Relaxed surfaces of AlHf6N4 (P63/mmc)

Miller indices refer to the conventional cell with roughly a = 3.2 Å, c = 34.7 Å. A slab's termination, or an adsorbate's site, needn't be the most stable one. Unless it was free, the lattice is the bulk crystal's, which may come from another functional.

A (10-11) slab (8 Al, 48 Hf and 32 N atoms), relaxed in r2SCAN with the first 57 atoms held:
88
Lattice="3.191 0 0 1.5955 35.2315 0 0 0 30.8928" pbc="T T F"
N 1.595 22.169 11.809
N 3.191 11.762 11.915
N 1.595 1.971 12.068
Hf 3.191 15.695 12.224
N 1.595 29.342 12.374
Hf 3.191 20.834 12.628
Hf 1.595 10.363 12.729
Hf 1.595 33.274 12.683
N 1.595 14.235 13.033
Al 3.191 25.683 13.01
Hf 3.191 3.182 13.088
N 1.595 19.479 13.446
Hf 3.191 30.532 13.391
Al 3.191 8.031 13.469
Hf 1.595 0.44 13.796
Hf 1.595 23.351 13.75
Hf 3.191 12.881 13.851
N 1.595 4.372 14.105
Hf 1.595 27.871 14.106
Hf 3.191 18.02 14.255
N 1.595 31.743 14.411
N 3.191 21.952 14.564
N 1.595 11.545 14.67
N 3.191 1.755 14.823
Hf 1.595 15.478 14.979
Hf 3.191 5.627 15.128
N 3.191 29.125 15.129
Hf 1.595 20.617 15.383
Hf 3.191 33.058 15.438
Hf 3.191 10.147 15.484
Hf 1.595 2.965 15.842
N 3.191 14.019 15.788
Al 1.595 25.466 15.765
Hf 1.595 30.316 16.146
Al 1.595 7.814 16.224
N 3.191 19.262 16.201
Hf 3.191 23.134 16.505
Hf 3.191 0.223 16.551
Hf 1.595 12.664 16.606
N 3.191 4.156 16.86
Hf 3.191 27.654 16.861
Hf 1.595 17.803 17.01
N 3.191 31.526 17.166
N 1.595 21.735 17.319
N 3.191 11.329 17.425
N 1.595 1.538 17.578
Hf 3.191 15.261 17.734
Hf 1.595 5.41 17.883
N 1.595 28.908 17.884
Hf 3.191 20.4 18.138
Hf 1.595 9.93 18.239
Hf 1.595 32.841 18.193
N 1.595 13.802 18.543
Hf 3.191 2.748 18.597
Hf 3.191 30.099 18.901
Al 3.191 7.598 18.979
N 1.595 19.045 18.956
Al 3.191 26.107 7.9
Hf 1.595 23.742 8.409
Hf 1.595 28.359 8.777
N 3.191 22.344 8.989
Hf 1.595 15.663 9.612
N 3.191 29.65 9.582
Hf 1.595 21.138 9.942
N 3.191 14.382 10.205
Al 1.595 25.902 10.356
N 3.191 19.731 10.694
Hf 1.595 30.692 10.717
Hf 3.191 23.59 11.025
Hf 3.191 0.823 11.216
Hf 1.595 13.142 11.211
Hf 1.595 18.31 11.395
Hf 3.191 28.074 11.372
N 3.191 31.937 11.699
Hf 3.191 12.418 19.278
Hf 1.595 0.07 19.419
N 1.595 3.936 19.614
Hf 3.191 17.788 19.613
N 1.595 31.193 20.028
N 1.595 11.213 20.241
N 3.191 1.356 20.338
Hf 3.191 5.236 20.637
Hf 3.191 9.827 20.848
Hf 3.191 32.404 20.77
Hf 1.595 2.623 21.292
Al 1.595 7.521 21.506
N 3.191 3.672 22.439
Hf 1.595 4.926 23.166

A (10-17) slab (10 Al, 60 Hf and 40 N atoms), relaxed in r2SCAN:
110
Lattice="3.191 0 0 1.5955 40.0977 0 0 0 26.9863" pbc="T T F"
N 3.191 2.018 7.587
N 1.595 4.967 8.048
Hf 1.595 31.685 8.125
N 1.595 24.816 8.348
Hf 3.191 0.207 8.398
Hf 3.191 26.332 8.405
Hf 1.595 2.956 8.5
Hf 1.595 17.357 8.498
Hf 3.191 34.324 8.453
N 3.191 15.822 8.553
N 1.595 21.686 8.702
Hf 3.191 23.307 8.682
Al 1.595 28.718 8.773
Hf 1.595 37.087 8.844
Al 3.191 8.692 8.944
N 3.191 12.677 8.902
Hf 1.595 14.273 8.884
Hf 3.191 20.156 8.905
Hf 3.191 5.666 9.042
Hf 1.595 11.172 9.182
N 3.191 32.338 9.506
N 1.595 0.9 9.769
N 1.595 35.055 9.872
N 3.191 3.659 10.167
Hf 3.191 30.339 10.529
Hf 1.595 25.09 10.706
N 3.191 23.471 10.805
Hf 3.191 38.881 10.764
Hf 3.191 16.117 10.892
Hf 1.595 33.079 10.877
N 1.595 14.471 10.985
Hf 1.595 21.93 11.024
N 3.191 20.353 11.113
Al 3.191 27.498 11.079
Hf 3.191 1.651 11.175
Al 1.595 7.269 11.17
Hf 3.191 12.885 11.235
Hf 1.595 18.69 11.27
Hf 3.191 35.814 11.257
N 1.595 11.336 11.361
Hf 1.595 4.381 11.629
Hf 3.191 9.742 11.587
N 1.595 31.089 11.965
N 1.595 39.721 12.214
N 3.191 33.77 12.326
N 1.595 2.328 12.588
Hf 1.595 29.034 12.97
Hf 3.191 23.753 13.057
N 1.595 22.129 13.203
Hf 1.595 37.625 13.223
Hf 1.595 14.73 13.27
Hf 3.191 20.55 13.379
Al 1.595 26.169 13.436
Hf 3.191 31.785 13.357
N 3.191 13.113 13.468
N 1.595 18.986 13.518
Hf 1.595 0.314 13.629
Al 3.191 5.93 13.551
Hf 1.595 11.548 13.607
Hf 3.191 17.369 13.716
N 3.191 9.97 13.784
Hf 1.595 34.571 13.763
Hf 1.595 8.346 13.93
Hf 3.191 3.064 14.017
N 3.191 29.771 14.399
N 3.191 38.426 14.661
N 1.595 32.475 14.772
N 3.191 1.01 15.021
Hf 1.595 22.357 15.399
Hf 3.191 27.718 15.357
N 3.191 20.763 15.625
Hf 3.191 13.409 15.716
Hf 3.191 36.382 15.729
Hf 1.595 19.214 15.751
Al 3.191 24.83 15.817
Hf 1.595 30.448 15.811
Al 1.595 4.601 15.907
N 1.595 11.746 15.874
Hf 3.191 10.169 15.963
N 3.191 17.627 16.001
Hf 1.595 15.982 16.095
Hf 1.595 39.117 16.109
N 1.595 8.628 16.181
Hf 3.191 33.316 16.222
Hf 3.191 7.009 16.28
Hf 1.595 1.759 16.457
N 1.595 28.439 16.819
N 1.595 37.141 17.114
N 3.191 31.198 17.217
N 3.191 39.858 17.481
Hf 3.191 20.927 17.804
Hf 1.595 26.432 17.944
Al 1.595 23.407 18.042
Hf 1.595 11.943 18.082
Hf 3.191 17.825 18.102
N 1.595 19.422 18.084
Hf 1.595 35.109 18.142
Al 3.191 3.381 18.213
Hf 1.595 8.791 18.304
N 3.191 10.413 18.284
N 1.595 16.277 18.433
Hf 3.191 14.742 18.489
Hf 3.191 29.143 18.486
Hf 3.191 37.872 18.533
Hf 1.595 5.767 18.581
N 3.191 7.283 18.638
Hf 1.595 31.892 18.588
Hf 3.191 0.413 18.861
N 3.191 27.132 18.938
N 1.595 30.08 19.399

A (0001) slab (2 Al, 12 Hf and 8 N atoms), relaxed in r2SCAN with the first 15 atoms held:
22
Lattice="3.191 0 0 -1.5955 2.7635 0 0 0 47.856" pbc="T T F"
Hf 0 1.842 12.364
N 0 0 13.651
Hf 1.595 0.921 15.042
Hf 0 1.842 17.519
N 0 0 18.911
Hf 1.595 0.921 20.197
N 0 1.842 21.464
Hf 0 0 22.794
Al 1.595 0.921 25.061
Hf 0 0 27.328
N 0 1.842 28.659
Hf 1.595 0.921 29.926
N 0 0 31.212
Hf 0 1.842 32.604
Hf 1.595 0.921 35.081
Al 0 1.842 7.507
Hf 0 0 9.738
N 1.595 0.921 11.09
N 0 0 36.465
Hf 0 1.842 37.771
N 1.595 0.921 39.019
Hf 0 0 40.35

A (10-10) slab (8 Al, 48 Hf and 32 N atoms), relaxed in r2SCAN:
88
Lattice="3.191 0 0 0 35.123 0 0 0 25.1327" pbc="T T F"
Hf 0 21.494 7.548
Hf 0 31.191 7.548
Hf 0 1.449 7.666
Hf 0 16.112 7.666
N 0 5.521 7.866
N 0 12.041 7.866
Al 0 26.342 7.902
N 1.595 2.637 8.388
N 1.595 14.925 8.388
N 1.595 20.197 8.394
Hf 1.595 23.974 8.351
Hf 1.595 28.711 8.351
N 1.595 32.487 8.394
Hf 1.595 6.55 8.527
Hf 1.595 11.011 8.527
Hf 0 18.84 9.226
Hf 0 33.845 9.226
Hf 0 3.976 9.271
Hf 0 13.585 9.271
N 0 22.71 9.293
N 0 29.974 9.293
Al 0 8.781 9.631
Hf 1.595 21.452 10.242
Hf 1.595 31.232 10.242
Hf 1.595 1.248 10.293
N 1.595 5.227 10.329
N 1.595 12.334 10.329
Hf 1.595 16.314 10.293
Al 1.595 26.342 10.303
N 0 20.134 11.126
Hf 0 24.054 11.078
Hf 0 28.63 11.078
N 0 32.551 11.126
N 0 2.642 11.21
N 0 14.919 11.21
Hf 0 6.501 11.326
Hf 0 11.06 11.326
Hf 1.595 3.861 12.125
Hf 1.595 13.7 12.125
Hf 1.595 18.794 12.056
N 1.595 22.718 12.072
N 1.595 29.967 12.072
Hf 1.595 33.89 12.056
Al 1.595 8.781 12.236
Al 0 26.342 12.897
Hf 0 21.423 13.008
Hf 0 31.262 13.008
Hf 0 1.233 13.076
N 0 5.156 13.061
N 0 12.405 13.061
Hf 0 16.329 13.076
Hf 1.595 24.063 13.807
Hf 1.595 28.622 13.807
N 1.595 20.204 13.923
N 1.595 32.481 13.923
N 1.595 2.572 14.007
N 1.595 14.989 14.007
Hf 1.595 6.493 14.054
Hf 1.595 11.069 14.054
Al 0 8.781 14.829
Hf 0 18.809 14.84
N 0 22.789 14.804
N 0 29.896 14.804
Hf 0 33.875 14.84
Hf 0 3.891 14.891
Hf 0 13.671 14.891
Al 1.595 26.342 15.501
N 1.595 5.149 15.84
N 1.595 12.413 15.84
Hf 1.595 1.278 15.907
Hf 1.595 16.283 15.907
Hf 1.595 21.538 15.862
Hf 1.595 31.147 15.862
Hf 0 24.112 16.606
Hf 0 28.573 16.606
N 0 2.636 16.739
N 0 14.926 16.739
N 0 20.198 16.745
N 0 32.486 16.745
Hf 0 6.412 16.782
Hf 0 11.149 16.782
Al 1.595 8.781 17.231
N 1.595 23.082 17.267
N 1.595 29.602 17.267
Hf 1.595 19.011 17.467
Hf 1.595 33.673 17.467
Hf 1.595 3.932 17.584
Hf 1.595 13.629 17.584
